Relaxed point defects in KCuPtSe5 (P21/m)

Each is one defect in a periodic cell, named by the atoms that it adds and removes. Nearby atoms may have rearranged, and its site needn't be the most stable one. Unless it was free, the lattice is the bulk crystal's, which may come from another functional.

Pt in place of one Se atom (Cu6K6Pt7Se29, charge +2), loosely relaxed in r2SCAN+rVV10:
48
Lattice="6.1344 7.2915 -0.0262 4.2515 0 8.6044 8.0172 -7.2915 -8.6568" pbc="T T T"
Cu 11.841 -1.77 -7.872
Se 12.915 -0.053 -6.511
Se 8.663 -1.844 -5.358
K 8.723 -5.368 -4.608
K 5.476 -1.752 -4.015
K 11.585 -1.735 -4.015
Se 11.612 1.828 -3.588
Se 11.761 -5.155 -3.06
Se 13.453 -3.724 -2.078
Se 7.575 -3.557 -2.056
Se 13.812 -0.161 -2.078
Se 7.612 -0.108 -1.996
Se 7.646 3.673 -1.947
Se 9.276 -1.865 -1.595
Se 3.173 -1.862 -1.516
Se 16.019 -0.869 -1.447
Se 11.005 1.764 -1.308
Se 4.869 1.812 -1.173
Pt 10.665 -5.653 -0.999
Cu 8.559 1.765 -0.924
Cu 14.084 1.82 -0.768
Pt 12.277 -0.059 -0.16
Pt 6.097 -0.03 -0.059
Pt 12.196 3.61 -0.134
Pt 12.186 -3.692 -0.028
Pt 6.133 3.573 -0.006
Pt 6.257 7.161 0.126
Cu 9.909 -1.978 0.655
Cu 3.72 -1.92 0.761
Se 7.309 -1.887 1.046
Se 13.549 -1.854 0.969
Se 15.595 1.673 1.129
Se 7.421 5.315 1.155
Se 9.058 1.713 1.362
Se 2.918 1.775 1.516
Se 10.737 -0.013 1.738
Se 10.715 3.458 1.815
Se 4.582 -0.007 1.876
Se 4.565 3.528 1.881
Se 10.81 -3.728 1.969
Se 6.726 -1.911 3.336
Se 6.752 5.469 3.44
K 12.867 1.775 3.738
K 6.709 1.653 3.852
K 9.794 5.224 4.628
Se 9.722 1.776 5.14
Se 5.773 -0.111 6.735
Cu 6.346 1.863 7.954

Pt in place of one Se atom (Cu6K6Pt7Se29, charge -2), loosely relaxed in r2SCAN+rVV10:
48
Lattice="6.1344 7.2915 -0.0262 4.2515 0 8.6044 8.0172 -7.2915 -8.6568" pbc="T T T"
Pt 14.085 0.027 -8.622
Cu 11.461 -1.796 -7.852
Se 12.46 0.047 -6.777
K 8.702 -5.852 -4.882
Se 8.4 -2.609 -4.621
K 11.621 -2.041 -3.98
K 5.477 -1.369 -3.976
Se 11.615 -5.551 -3.402
Se 11.97 2.512 -3.444
Pt 7.588 -3.471 -2.418
Se 13.906 0.02 -2.124
Se 13.79 -3.559 -1.906
Se 7.816 -0.11 -1.89
Se 7.741 3.715 -1.884
Se 15.454 -1.799 -1.611
Se 9.317 -2.007 -1.518
Se 3.198 -1.775 -1.427
Se 11.106 1.929 -1.265
Se 4.994 1.787 -1.226
Se 10.994 -5.406 -1.082
Cu 8.704 1.805 -0.874
Cu 14.419 1.988 -0.761
Pt 12.326 0.09 -0.296
Pt 6.201 -3.662 -0.063
Pt 6.187 -0.051 -0.061
Pt 12.275 -3.586 0.047
Pt 6.125 3.632 -0.04
Cu 9.946 -1.985 0.781
Cu 3.635 -1.853 0.868
Se 7.422 -1.882 1.076
Se 13.345 -1.647 1.078
Se 7.271 5.465 1.148
Se 9.139 1.739 1.432
Se 2.945 1.758 1.372
Se 15.081 1.796 1.455
Se 10.895 0.014 1.699
Se 4.477 3.607 1.772
Se 4.637 0.043 1.872
Se 10.692 3.559 1.908
Se 10.943 -3.705 2.158
Se 6.767 -1.795 3.398
Se 6.794 5.365 3.473
K 6.657 1.892 3.857
K 12.906 1.988 3.901
K 9.841 5.422 4.664
Se 9.733 1.941 5.056
Se 5.72 -0.056 6.713
Cu 6.791 1.815 7.664

Pt in place of one Se atom (Cu6K6Pt7Se29, charge -4), loosely relaxed in r2SCAN+rVV10:
48
Lattice="6.1344 7.2915 -0.0262 4.2515 0 8.6044 8.0172 -7.2915 -8.6568" pbc="T T T"
Cu 11.529 -1.807 -7.929
Se 12.468 0.034 -6.79
K 8.623 -5.815 -4.797
Se 8.399 -2.553 -4.608
K 11.709 -2.219 -4.205
K 5.492 -1.326 -4.002
Se 11.569 -5.559 -3.428
Se 11.936 2.567 -3.436
Pt 7.57 -3.431 -2.408
Se 13.863 0.047 -2.127
Se 7.875 3.763 -2.032
Se 13.826 -3.566 -1.883
Se 7.767 -0.069 -1.869
Se 15.449 -1.747 -1.655
Se 9.321 -1.964 -1.541
Se 3.282 -1.682 -1.504
Se 11.069 1.929 -1.249
Se 11.006 -5.397 -1.097
Se 4.997 1.876 -1.129
Cu 8.631 1.866 -0.847
Cu 14.366 2.014 -0.728
Pt 12.319 0.105 -0.274
Pt 6.169 -3.645 -0.06
Pt 18.32 0.008 -0.062
Pt 6.355 3.702 -0.071
Pt 12.279 -3.567 0.03
Pt 6.147 -0.022 -0.019
Cu 9.943 -1.975 0.75
Cu 3.81 -1.891 0.752
Se 7.401 -1.873 1.081
Se 13.396 -1.647 1.064
Se 7.373 5.512 1.126
Se 9.116 1.748 1.437
Se 2.525 1.219 1.474
Se 15.106 1.821 1.472
Se 4.576 3.582 1.554
Se 10.878 0.005 1.709
Se 4.58 0.054 1.91
Se 10.695 3.54 1.948
Se 10.933 -3.684 2.141
Se 6.836 -1.937 3.413
Se 6.941 5.437 3.49
K 6.586 2.032 3.771
K 12.869 1.886 3.908
K 9.922 5.443 4.659
Se 9.66 1.914 5.067
Se 5.745 -0.016 6.68
Cu 6.833 1.84 7.78

Pt in place of one Se atom (Cu6K6Pt7Se29, charge +1, atomic moments summing to 0.8 μB), loosely relaxed in r2SCAN+rVV10:
48
Lattice="6.1344 7.2915 -0.0262 4.2515 0 8.6044 8.0172 -7.2915 -8.6568" pbc="T T T"
Cu 11.808 -1.787 -7.879
Se 12.893 -0.066 -6.513
Se 8.694 -1.822 -5.352
K 8.703 -5.367 -4.611
K 5.502 -1.751 -4.015
K 11.613 -1.743 -3.993
Se 11.593 1.852 -3.593
Se 11.769 -5.205 -3.079
Se 13.454 -3.741 -2.092
Se 7.584 -3.54 -2.055
Se 13.799 -0.146 -2.098
Se 7.619 -0.095 -1.98
Se 7.666 3.659 -1.937
Se 9.277 -1.856 -1.581
Se 3.181 -1.876 -1.507
Se 16.013 -0.864 -1.462
Se 11.018 1.776 -1.302
Se 4.863 1.802 -1.185
Pt 10.691 -5.658 -0.991
Cu 8.586 1.762 -0.921
Cu 14.126 1.832 -0.778
Pt 12.28 -0.04 -0.158
Pt 6.083 -0.034 -0.057
Pt 12.21 3.609 -0.122
Pt 12.174 -3.673 -0.045
Pt 6.13 3.559 -0.013
Pt 6.255 7.149 0.132
Cu 9.888 -1.952 0.669
Cu 3.703 -1.905 0.771
Se 13.55 -1.838 0.957
Se 7.302 -1.878 1.061
Se 15.612 1.673 1.126
Se 7.409 5.3 1.16
Se 9.065 1.721 1.37
Se 2.899 1.778 1.498
Se 10.739 -0.006 1.754
Se 10.709 3.474 1.816
Se 4.558 0.005 1.878
Se 4.547 3.527 1.868
Se 10.797 -3.718 1.957
Se 6.741 -1.895 3.359
Se 6.781 5.427 3.454
K 12.853 1.774 3.73
K 6.689 1.667 3.851
K 9.809 5.212 4.65
Se 9.7 1.764 5.121
Se 5.759 -0.14 6.722
Cu 6.35 1.834 7.936

Pt in place of one Se atom (Cu6K6Pt7Se29, charge -1, atomic moments summing to 0.7 μB), loosely relaxed in r2SCAN+rVV10:
48
Lattice="6.1344 7.2915 -0.0262 4.2515 0 8.6044 8.0172 -7.2915 -8.6568" pbc="T T T"
Pt 14.082 0.024 -8.628
Cu 11.519 -1.812 -7.822
Se 12.482 0.059 -6.762
K 8.701 -5.776 -4.856
Se 8.42 -2.438 -4.646
K 11.639 -2.041 -3.98
K 5.442 -1.396 -3.924
Se 11.63 -5.536 -3.434
Se 12.017 2.444 -3.407
Pt 7.607 -3.465 -2.424
Se 13.871 -0.014 -2.015
Se 13.806 -3.577 -1.92
Se 7.784 -0.083 -1.922
Se 7.74 3.721 -1.887
Se 9.295 -1.977 -1.582
Se 15.452 -1.804 -1.55
Se 3.191 -1.777 -1.424
Se 4.991 1.813 -1.231
Se 11.147 1.873 -1.223
Se 11.001 -5.428 -1.133
Cu 8.721 1.812 -0.913
Cu 14.443 1.977 -0.781
Pt 6.178 -0.029 -0.081
Pt 12.307 0.013 -0.148
Pt 6.221 -3.684 -0.046
Pt 12.266 -3.62 -0.014
Pt 6.133 3.637 -0.031
Cu 9.9 -1.941 0.708
Cu 3.612 -1.839 0.881
Se 7.408 -1.85 1.047
Se 13.38 -1.789 1.149
Se 7.271 5.472 1.155
Se 2.953 1.77 1.383
Se 9.133 1.779 1.403
Se 15.136 1.844 1.438
Se 10.773 0.021 1.769
Se 4.519 3.575 1.811
Se 4.637 0.05 1.856
Se 10.73 3.572 1.862
Se 10.821 -3.723 2.009
Se 6.77 -1.822 3.368
Se 6.773 5.399 3.472
K 6.676 1.868 3.859
K 12.893 1.96 3.897
K 9.835 5.437 4.659
Se 9.737 1.941 5.054
Se 5.729 -0.065 6.729
Cu 6.801 1.81 7.67

Se in place of one K atom (Cu6K5Pt6Se31, charge +1), relaxed in r2SCAN+rVV10:
48
Lattice="6.1344 7.2915 -0.0262 4.2515 0 8.6044 8.0172 -7.2915 -8.6568" pbc="T T T"
Cu 11.666 -1.848 -7.82
Se 12.653 0.043 -6.803
Se 8.827 -2.242 -5.003
Se 9.022 -4.572 -4.578
K 5.58 -1.82 -3.897
K 11.849 -1.654 -3.9
Se 11.151 -5.245 -3.822
Se 11.747 1.846 -3.396
Se 13.859 -3.596 -1.945
Se 7.745 -0.109 -1.94
Se 13.837 -0.049 -1.889
Se 7.757 3.663 -1.939
Se 7.607 -3.584 -1.775
Se 3.201 -1.821 -1.526
Se 15.471 -1.82 -1.512
Se 9.326 -1.875 -1.42
Se 11.039 -5.413 -1.274
Se 5.015 1.783 -1.23
Se 11.122 1.775 -1.115
Cu 14.807 1.829 -0.876
Cu 8.672 1.767 -0.847
Pt 12.252 -3.653 -0.093
Pt 6.178 3.618 -0.07
Pt 6.176 -0.024 -0.035
Pt 12.315 -0.047 0.058
Pt 12.198 3.657 0.06
Cu 3.61 -1.833 0.777
Cu 9.747 -1.845 0.903
Se 13.494 -1.935 1.126
Se 7.288 5.486 1.067
Se 7.299 -1.834 1.199
Se 2.973 1.769 1.354
Se 15.239 1.767 1.418
Se 9.047 1.755 1.471
Se 10.725 -3.768 1.838
Se 4.587 0.048 1.828
Se 4.607 3.516 1.819
Se 10.713 0.037 1.923
Se 10.585 3.588 1.91
Se 6.784 5.401 3.358
Se 6.766 -1.767 3.5
K 6.709 1.795 3.856
K 12.913 2.062 3.863
K 9.785 5.367 4.674
Se 9.808 1.763 5.076
Se 5.806 -0.076 6.647
Cu 6.838 1.781 7.634
Pt 10.338 7.282 8.476

Se in place of one K atom (Cu6K5Pt6Se31, charge +3), loosely relaxed in r2SCAN+rVV10:
48
Lattice="6.1344 7.2915 -0.0262 4.2515 0 8.6044 8.0172 -7.2915 -8.6568" pbc="T T T"
Cu 11.722 -1.821 -7.722
Se 12.68 0.078 -6.689
Se 8.559 -1.703 -5.224
K 11.66 -1.822 -4.076
K 5.431 -1.667 -4.039
Se 8.557 -5.221 -3.692
Se 11.886 1.847 -3.623
Se 11.007 -5.286 -3.459
Se 7.725 -3.338 -2.14
Se 13.965 -0.285 -1.99
Se 7.647 -0.07 -2.019
Se 7.617 3.747 -1.991
Se 13.785 -3.604 -1.878
Se 9.476 -1.709 -1.563
Se 3.092 -1.753 -1.548
Se 15.591 -1.997 -1.415
Se 11.194 1.763 -1.357
Se 4.919 1.771 -1.16
Se 10.929 -5.426 -1.043
Cu 8.642 1.845 -1.032
Cu 14.507 1.8 -0.74
Pt 6.317 -3.756 -0.173
Pt 6.152 -0.045 -0.062
Pt 12.442 0.019 -0.112
Pt 18.307 -0.034 -0.106
Pt 12.253 -3.612 0.018
Pt 6.121 3.602 -0.045
Cu 9.962 -1.914 0.721
Cu 3.588 -1.809 0.757
Se 7.404 -1.877 1.042
Se 7.286 5.457 1.084
Se 13.514 -1.812 1.156
Se 9.145 1.801 1.24
Se 2.955 1.765 1.559
Se 15.25 1.838 1.553
Se 10.791 3.568 1.613
Se 10.815 0.086 1.738
Se 4.62 0.004 1.866
Se 4.63 3.506 1.907
Se 10.824 -3.717 2.016
Se 6.748 -1.929 3.302
Se 6.715 5.485 3.36
K 6.775 1.777 3.806
K 12.863 1.897 3.842
K 9.753 5.441 4.546
Se 9.804 1.722 5.159
Se 5.684 -0.012 6.668
Cu 6.626 1.779 7.885

Se in place of one K atom (Cu6K5Pt6Se31, charge -1), loosely relaxed in r2SCAN+rVV10:
48
Lattice="6.1344 7.2915 -0.0262 4.2515 0 8.6044 8.0172 -7.2915 -8.6568" pbc="T T T"
Cu 11.627 -1.77 -7.772
Se 12.641 0.054 -6.676
Se 8.52 -1.543 -5.23
Se 9.648 -4.845 -4.247
K 11.558 -1.956 -3.991
K 5.536 -1.867 -3.907
Se 11.706 -5.536 -3.568
Se 11.757 1.865 -3.475
Se 13.801 -3.511 -1.959
Se 13.791 -0.019 -1.984
Se 7.664 3.681 -1.99
Se 7.711 -0.11 -1.935
Se 7.666 -3.585 -1.816
Se 3.178 -1.888 -1.454
Se 15.456 -1.74 -1.491
Se 9.329 -1.84 -1.395
Se 4.938 1.769 -1.322
Se 11.072 1.863 -1.207
Se 11.199 -5.51 -1.108
Cu 8.82 -5.474 -1.027
Cu 8.629 1.81 -0.942
Pt 6.095 -0.013 -0.074
Pt 12.246 0.031 -0.067
Pt 6.082 3.567 -0.105
Pt 12.304 -3.631 0.005
Pt 12.203 3.688 0.007
Pt 6.152 7.209 0.056
Cu 9.68 5.405 0.83
Cu 9.749 -1.836 0.926
Se 13.429 -1.745 1.116
Se 7.266 -1.789 1.179
Se 2.819 1.776 1.208
Se 7.249 5.324 1.156
Se 8.991 1.814 1.381
Se 15.281 1.803 1.353
Se 4.457 3.494 1.743
Se 4.454 0.077 1.76
Se 10.756 -3.731 1.91
Se 10.708 0.104 1.885
Se 10.619 3.548 1.897
Se 6.657 5.246 3.437
Se 6.706 -1.772 3.482
K 6.708 1.767 3.771
K 12.922 1.893 3.812
K 9.705 5.483 4.617
Se 9.788 1.766 4.994
Se 5.758 -0.169 6.717
Cu 6.768 1.8 7.468

Se in place of one K atom (Cu6K5Pt6Se31, charge -3), relaxed in r2SCAN+rVV10:
48
Lattice="6.1344 7.2915 -0.0262 4.2515 0 8.6044 8.0172 -7.2915 -8.6568" pbc="T T T"
Cu 11.611 -1.829 -7.76
Se 12.585 0.045 -6.767
Se 8.653 -1.531 -5.228
Se 8.718 -5.412 -4.803
K 11.631 -2.087 -3.952
K 5.623 -1.733 -3.939
Se 12.751 1.887 -3.787
Se 11.779 -5.579 -3.472
Se 13.731 -0.023 -2.073
Se 7.575 -3.634 -1.999
Se 13.869 -3.595 -1.954
Se 7.694 -0.056 -1.883
Se 7.646 3.722 -1.938
Se 3.193 -1.852 -1.469
Se 15.518 -1.846 -1.472
Se 9.394 -1.705 -1.446
Se 10.992 1.861 -1.282
Se 11.077 -5.464 -1.218
Se 4.902 1.786 -1.164
Cu 14.712 1.812 -0.899
Cu 8.645 1.857 -0.879
Pt 12.248 -3.614 -0.078
Pt 18.379 -0.001 -0.068
Pt 12.225 0.064 -0.113
Pt 12.19 3.634 -0.075
Pt 6.096 -0.033 0
Pt 6.107 3.612 -0.027
Cu 3.621 -1.862 0.837
Cu 9.744 -1.757 0.866
Se 7.296 -1.869 1.118
Se 13.414 -1.733 1.057
Se 7.282 5.428 1.133
Se 15.222 1.832 1.365
Se 2.823 1.77 1.528
Se 8.971 1.851 1.479
Se 10.698 -3.656 1.807
Se 4.527 0.044 1.892
Se 10.697 0.145 1.875
Se 4.538 3.531 1.873
Se 10.657 3.55 1.898
Se 6.741 5.264 3.428
Se 6.822 -1.892 3.469
K 6.687 1.78 3.847
K 12.91 1.877 3.924
K 9.75 5.513 4.672
Se 9.66 1.817 5.104
Se 5.764 -0.046 6.655
Cu 6.703 1.795 7.835

Se in place of one K atom (Cu6K5Pt6Se31, charge +2, atomic moments summing to 0.8 μB), loosely relaxed in r2SCAN+rVV10:
48
Lattice="6.1344 7.2915 -0.0262 4.2515 0 8.6044 8.0172 -7.2915 -8.6568" pbc="T T T"
Cu 11.659 -1.802 -7.692
Se 12.683 0.077 -6.695
Se 8.55 -1.639 -5.17
K 5.441 -1.698 -3.996
K 11.692 -1.665 -4.019
Se 8.863 -5.188 -3.894
Se 11.866 1.867 -3.582
Se 11.146 -5.091 -3.526
Se 7.727 -3.519 -2.169
Se 7.693 -0.15 -2.007
Se 7.637 3.711 -1.989
Se 13.891 -0.16 -1.9
Se 13.8 -3.584 -1.842
Se 9.443 -1.812 -1.561
Se 3.098 -1.784 -1.542
Se 15.514 -1.884 -1.402
Se 11.141 1.727 -1.329
Se 4.963 1.748 -1.205
Se 10.968 -5.411 -1.055
Cu 8.673 1.792 -1.062
Cu 14.583 1.91 -0.743
Pt 6.163 -0.087 -0.083
Pt 12.327 -0.027 -0.052
Pt 18.326 -0.019 -0.097
Pt 12.434 3.456 -0.143
Pt 6.125 3.585 -0.056
Pt 12.24 -3.609 0.051
Cu 9.914 -1.916 0.744
Cu 3.57 -1.812 0.762
Se 7.386 -1.921 1.043
Se 7.269 5.446 1.084
Se 13.467 -1.802 1.195
Se 9.085 1.821 1.249
Se 2.952 1.754 1.463
Se 15.255 1.83 1.539
Se 10.745 3.567 1.632
Se 4.61 0.009 1.838
Se 10.714 0.078 1.81
Se 4.588 3.508 1.863
Se 10.789 -3.715 2.03
Se 6.745 -1.928 3.315
Se 6.727 5.463 3.371
K 6.74 1.801 3.808
K 12.867 1.884 3.839
K 9.759 5.374 4.577
Se 9.786 1.74 5.098
Se 5.704 -0.036 6.668
Cu 6.749 1.777 7.752

Se in place of one K atom (Cu6K5Pt6Se31, charge -2, atomic moments summing to 0.7 μB), loosely relaxed in r2SCAN+rVV10:
48
Lattice="6.1344 7.2915 -0.0262 4.2515 0 8.6044 8.0172 -7.2915 -8.6568" pbc="T T T"
Cu 11.628 -1.822 -7.772
Se 12.618 0.05 -6.741
Se 8.653 -1.564 -5.23
Se 8.619 -5.512 -4.884
K 11.635 -2.042 -3.937
K 5.634 -1.737 -3.924
Se 12.682 1.849 -3.688
Se 11.509 -5.52 -3.507
Se 13.87 -3.573 -1.952
Se 13.806 -0.026 -2.044
Se 7.688 -3.564 -1.934
Se 7.715 -0.056 -1.864
Se 7.644 3.701 -1.947
Se 15.532 -1.854 -1.492
Se 3.151 -1.829 -1.515
Se 9.394 -1.733 -1.407
Se 11.055 1.886 -1.282
Se 11.057 -5.453 -1.18
Se 4.914 1.772 -1.186
Cu 8.702 1.859 -0.914
Cu 14.688 1.819 -0.808
Pt 12.273 -3.611 -0.07
Pt 18.367 -0.015 -0.068
Pt 12.274 0.096 -0.105
Pt 12.236 3.659 -0.061
Pt 6.099 -0.036 -0.007
Pt 6.104 3.601 -0.045
Cu 3.592 -1.846 0.785
Cu 9.75 -1.768 0.91
Se 13.431 -1.728 1.062
Se 7.27 5.413 1.12
Se 7.301 -1.84 1.157
Se 15.252 1.844 1.447
Se 9.006 1.857 1.446
Se 2.86 1.769 1.452
Se 10.756 -3.658 1.844
Se 4.507 0.034 1.865
Se 10.722 0.152 1.852
Se 4.544 3.533 1.866
Se 10.662 3.585 1.85
Se 6.709 5.221 3.403
Se 6.806 -1.862 3.49
K 6.626 1.745 3.876
K 12.886 1.882 3.91
K 9.734 5.488 4.639
Se 9.665 1.793 5.088
Se 5.736 -0.078 6.671
Cu 6.708 1.784 7.749

Se in place of one Cu atom (Cu5K6Pt6Se31, charge +1), loosely relaxed in r2SCAN+rVV10:
48
Lattice="6.1344 7.2915 -0.0262 4.2515 0 8.6044 8.0172 -7.2915 -8.6568" pbc="T T T"
Cu 11.794 -1.737 -7.948
Se 12.928 -0.098 -6.599
Se 8.683 -1.685 -5.266
K 8.651 -5.472 -4.573
K 11.676 -2.094 -4.023
K 5.491 -1.582 -4.018
Se 11.497 1.852 -3.528
Se 11.606 -5.52 -3.293
Se 7.464 -3.45 -2.151
Se 13.627 -0.177 -2.163
Se 7.684 -0.022 -1.978
Se 7.689 3.723 -2.031
Se 13.832 -3.614 -1.945
Se 9.223 -1.888 -1.651
Se 3.218 -1.838 -1.584
Se 15.374 -1.727 -1.636
Se 4.941 1.812 -1.259
Se 10.95 1.848 -1.248
Se 11.076 -5.487 -0.979
Cu 8.538 1.856 -0.882
Pt 6.06 -3.555 -0.096
Pt 6.121 -0.004 -0.088
Pt 12.222 -0.01 -0.117
Pt 6.153 3.6 -0.112
Pt 12.356 -3.615 0.005
Pt 0.119 -0.045 0.052
Se 13.717 1.872 0.439
Cu 9.933 -1.866 0.596
Cu 3.74 -1.862 0.684
Se 7.352 -1.781 1.068
Se 13.569 -1.747 1.06
Se 7.424 5.341 1.063
Se 2.921 1.794 1.392
Se 9.025 1.844 1.409
Se 4.565 0.057 1.834
Se 10.63 0.064 1.8
Se 4.558 3.559 1.755
Se 10.694 3.583 1.878
Se 10.954 -3.557 2.004
Se 15.626 1.783 2.037
Se 6.756 -1.881 3.341
Se 6.852 5.35 3.368
K 12.769 1.808 3.825
K 6.627 1.811 3.862
K 9.815 5.518 4.678
Se 9.692 1.867 5.04
Se 5.8 -0.074 6.665
Cu 6.791 1.794 7.681

Se in place of one Cu atom (Cu5K6Pt6Se31, charge +3), relaxed in r2SCAN+rVV10:
48
Lattice="6.1344 7.2915 -0.0262 4.2515 0 8.6044 8.0172 -7.2915 -8.6568" pbc="T T T"
Cu 11.774 -1.766 -7.879
Se 12.844 -0.072 -6.586
Se 8.546 -1.777 -5.245
K 8.707 -5.486 -4.706
K 11.595 -2.13 -4.045
K 5.39 -1.578 -4.015
Se 11.695 1.941 -3.446
Se 11.602 -5.496 -3.275
Se 7.504 -3.415 -2.207
Se 13.693 -0.238 -2.186
Se 7.654 -0.062 -1.996
Se 7.662 3.718 -2.012
Se 13.782 -3.61 -1.9
Se 9.3 -1.819 -1.609
Se 15.412 -1.804 -1.559
Se 3.186 -1.845 -1.549
Se 4.94 1.804 -1.238
Se 10.9 1.844 -1.221
Se 11.07 -5.479 -0.983
Cu 8.395 1.829 -0.771
Se 13.965 1.878 -0.285
Pt 6.115 -3.603 -0.054
Pt 6.133 -0.023 -0.082
Pt 12.268 0.034 -0.071
Pt 6.156 3.596 -0.078
Pt 12.289 -3.591 0.027
Pt 6.207 7.242 0.034
Cu 9.978 -1.804 0.634
Cu 3.81 -1.904 0.695
Se 7.392 -1.797 1.075
Se 13.532 -1.766 1.109
Se 7.418 5.374 1.08
Se 2.955 1.775 1.398
Se 9.086 1.843 1.461
Se 10.742 0.104 1.846
Se 15.424 1.813 1.794
Se 4.574 3.537 1.789
Se 4.594 0.047 1.852
Se 10.814 3.585 1.916
Se 10.84 -3.588 2.015
Se 6.695 -1.938 3.314
Se 6.713 5.544 3.353
K 12.889 1.797 3.938
K 6.656 1.85 3.892
K 9.751 5.54 4.67
Se 9.746 1.845 5.073
Se 5.76 -0.087 6.68
Cu 6.765 1.773 7.694

Se in place of one Cu atom (Cu5K6Pt6Se31, charge -1), loosely relaxed in r2SCAN+rVV10:
48
Lattice="6.1344 7.2915 -0.0262 4.2515 0 8.6044 8.0172 -7.2915 -8.6568" pbc="T T T"
Cu 11.631 -1.673 -7.742
Se 12.724 0.162 -6.677
Se 8.766 -1.624 -5.077
K 8.608 -5.053 -4.63
K 5.656 -2.003 -3.755
K 11.785 -1.662 -3.754
Se 11.51 1.778 -3.546
Se 11.661 -5.215 -3.347
Se 14.822 -0.516 -2.82
Se 7.565 3.688 -2.047
Se 7.612 -0.028 -1.914
Se 13.888 -3.604 -1.816
Se 7.933 -3.674 -1.66
Se 3.051 -1.826 -1.607
Se 9.301 -1.689 -1.476
Se 4.845 1.721 -1.207
Se 11.025 1.905 -1.234
Se 11.088 -5.323 -1.038
Se 14.089 0.749 -1.015
Cu 8.608 1.879 -0.966
Pt 12.266 -7.24 -0.051
Pt 6.037 3.571 -0.104
Pt 6.12 -3.614 -0.002
Pt 6.062 -0.032 -0.008
Pt 12.331 -3.513 0.077
Pt 12.1 0.14 0.119
Cu 3.591 -1.776 0.695
Cu 9.74 -1.722 0.823
Se 7.266 5.398 0.982
Se 7.287 -1.809 1.168
Se 13.446 -1.628 1.189
Se 8.907 1.939 1.379
Se 2.842 1.806 1.466
Se 15.415 1.941 1.507
Se 4.506 3.579 1.846
Se 10.608 3.634 1.794
Se 4.49 0.06 1.895
Se 10.757 -3.527 1.962
Se 10.467 0.165 1.979
Se 6.735 5.31 3.284
Se 6.827 -1.83 3.488
K 12.791 1.857 3.743
K 6.622 1.796 3.881
K 9.79 5.452 4.52
Se 9.644 1.749 5.101
Se 5.657 -0.072 6.586
Se 7.89 5.035 7.194
Cu 6.667 1.689 7.787

Se in place of one Cu atom (Cu5K6Pt6Se31, charge -3), loosely relaxed in r2SCAN+rVV10:
48
Lattice="6.1344 7.2915 -0.0262 4.2515 0 8.6044 8.0172 -7.2915 -8.6568" pbc="T T T"
Cu 11.901 -1.819 -7.985
Se 12.582 0.111 -6.68
Se 8.81 -1.25 -5.529
Se 14.315 -1.64 -4.858
K 8.381 -5.609 -4.416
K 11.06 -2.896 -4.055
K 5.764 -1.468 -3.905
Se 11.258 2.724 -3.576
Se 11.592 -5.866 -3.405
Se 12.568 -0.469 -3.212
Se 13.984 -3.622 -1.979
Se 7.654 3.791 -1.929
Se 8.011 -0.182 -1.787
Se 15.623 -1.907 -1.646
Se 7.879 -3.929 -1.44
Se 3.234 -1.824 -1.412
Se 10.923 2.161 -1.355
Se 9.991 -1.522 -1.189
Se 5.051 1.749 -1.165
Se 11.174 -5.491 -1.035
Se 14.199 1.041 -1.027
Pt 11.988 -0.026 -0.788
Cu 8.536 1.916 -0.837
Pt 12.47 -3.639 -0.041
Pt 6.29 -0.034 0.009
Pt 6.189 3.595 0.028
Pt 12.186 3.713 0.092
Pt 6.169 7.241 0.116
Se 13.578 -1.648 0.777
Cu 3.519 -1.786 0.927
Cu 9.796 -1.849 1.165
Se 7.395 -1.856 1.268
Se 15.496 2.042 1.289
Se 7.275 5.405 1.323
Se 2.96 1.79 1.44
Se 9.033 1.812 1.45
Se 10.875 0.214 1.752
Se 4.639 0.049 1.87
Se 4.607 3.561 1.911
Se 10.581 3.625 1.94
Se 11.082 -3.623 2.035
Se 6.836 -1.704 3.584
K 12.827 2 3.698
K 6.655 1.795 3.958
K 9.703 5.433 4.625
Se 9.761 1.852 5.108
Se 5.823 -0.107 6.798
Cu 6.843 1.786 7.745

Se in place of one Cu atom (Cu5K6Pt6Se31, charge +2, atomic moments summing to 0.8 μB), loosely relaxed in r2SCAN+rVV10:
48
Lattice="6.1344 7.2915 -0.0262 4.2515 0 8.6044 8.0172 -7.2915 -8.6568" pbc="T T T"
Cu 11.766 -1.742 -7.913
Se 12.863 -0.081 -6.586
Se 8.591 -1.759 -5.259
K 8.676 -5.479 -4.645
K 11.615 -2.15 -4.029
K 5.432 -1.542 -4.009
Se 11.6 1.917 -3.473
Se 11.601 -5.528 -3.285
Se 7.46 -3.424 -2.216
Se 13.643 -0.224 -2.204
Se 7.677 -0.029 -1.984
Se 7.674 3.725 -2.01
Se 13.806 -3.62 -1.91
Se 9.253 -1.85 -1.648
Se 3.206 -1.846 -1.551
Se 15.384 -1.771 -1.601
Se 4.94 1.81 -1.237
Se 10.924 1.849 -1.227
Se 11.082 -5.494 -0.979
Cu 8.454 1.848 -0.795
Pt 6.115 -3.6 -0.064
Pt 6.133 -0.015 -0.084
Pt 12.259 0.03 -0.09
Se 13.959 1.874 -0.084
Pt 6.153 3.599 -0.081
Pt 12.317 -3.613 0.025
Pt 6.231 7.24 0.043
Cu 9.964 -1.824 0.596
Cu 3.81 -1.9 0.695
Se 7.387 -1.79 1.066
Se 13.541 -1.76 1.081
Se 7.427 5.357 1.081
Se 2.943 1.774 1.403
Se 9.073 1.848 1.45
Se 10.703 0.089 1.821
Se 4.553 3.553 1.773
Se 4.591 0.046 1.85
Se 15.456 1.805 1.892
Se 10.788 3.573 1.914
Se 10.869 -3.574 2.009
Se 6.735 -1.921 3.323
Se 6.748 5.501 3.363
K 6.631 1.843 3.88
K 12.826 1.797 3.912
K 9.78 5.528 4.675
Se 9.71 1.875 5.066
Se 5.787 -0.087 6.689
Cu 6.778 1.78 7.698
